Relaxed surfaces of VMo2C2 (R-3m)

Miller indices refer to the conventional cell with roughly a = 3.0 Å, c = 21.7 Å. A slab's termination, or an adsorbate's site, needn't be the most stable one. Unless it was free, the lattice is the bulk crystal's, which may come from another functional.

A (01-15) slab (12 C, 12 Mo and 6 V atoms), relaxed in r2SCAN:
30
Lattice="2.9713 0 0 1.4857 8.389 0 0 0 26.1229" pbc="T T F"
C 2.971 4.756 7.384
C 2.971 1.799 7.513
Mo 1.486 6.169 7.57
V 1.486 3.27 7.693
Mo 1.486 0.397 7.793
C 1.486 3.341 9.622
Mo 2.971 4.831 9.587
C 1.486 0.403 9.794
V 2.971 1.866 9.804
Mo 1.486 7.295 9.914
Mo 1.486 3.458 11.725
C 2.971 1.989 11.831
V 1.486 0.496 11.914
C 1.486 7.421 12.073
Mo 2.971 5.974 12.191
Mo 2.971 2.092 13.932
C 1.486 0.644 14.05
V 1.486 7.569 14.209
C 2.971 6.076 14.292
Mo 1.486 4.607 14.398
Mo 1.486 0.771 16.209
V 2.971 6.2 16.319
C 1.486 7.663 16.329
Mo 2.971 3.234 16.536
C 1.486 4.724 16.501
Mo 1.486 7.668 18.33
V 1.486 4.795 18.43
Mo 1.486 1.896 18.553
C 2.971 6.266 18.61
C 2.971 3.309 18.739

A (01-18) slab (12 C, 12 Mo and 6 V atoms), relaxed in r2SCAN:
30
Lattice="2.9713 0 0 0 9.9533 0 0 0 24.7368" pbc="T T F"
Mo 0 3.717 7.418
C 1.486 5.085 7.385
V 0 6.481 7.902
C 1.486 7.979 7.903
Mo 0 9.323 8.355
Mo 1.486 1.696 9.143
C 0 3.214 9.326
V 1.486 4.694 9.637
C 0 6.128 9.808
Mo 1.486 7.571 10.084
Mo 0 9.893 10.948
C 1.486 1.41 11.186
V 0 2.865 11.411
C 1.486 4.317 11.646
Mo 0 5.757 11.897
Mo 1.486 8.137 12.84
C 0 9.577 13.09
V 1.486 1.076 13.326
C 0 2.531 13.551
Mo 1.486 4.001 13.789
Mo 0 6.323 14.653
C 1.486 7.766 14.929
V 0 9.2 15.1
C 1.486 0.727 15.411
Mo 0 2.245 15.594
Mo 1.486 4.571 16.382
C 0 5.915 16.833
V 1.486 7.413 16.835
Mo 1.486 0.224 17.319
C 0 8.809 17.351
